Relaxed crystal structures

ZrCrMn (Pm), relaxed in r2SCAN:
{"group": "Pm", "cell": {"a": 5.173, "b": 8.503, "c": 5.177, "beta": 118.82}, "sites": [["Zr", "2c", 0, 0.1861, 0], ["Zr", "2c", 0.3354, 0.3124, 0.6622], ["Cr", "1a", 0.4871, 0, 0.519], ["Cr", "1a", 0.9946, 0, 0.5089], ["Cr", "2c", 0.6704, 0.2519, 0.3282], ["Mn", "1a", 0.4942, 0, 0.008], ["Mn", "1b", 0.3494, 0.5, 0.1509], ["Mn", "1b", 0.8492, 0.5, 0.6505], ["Mn", "1b", 0.8575, 0.5, 0.1404]]}
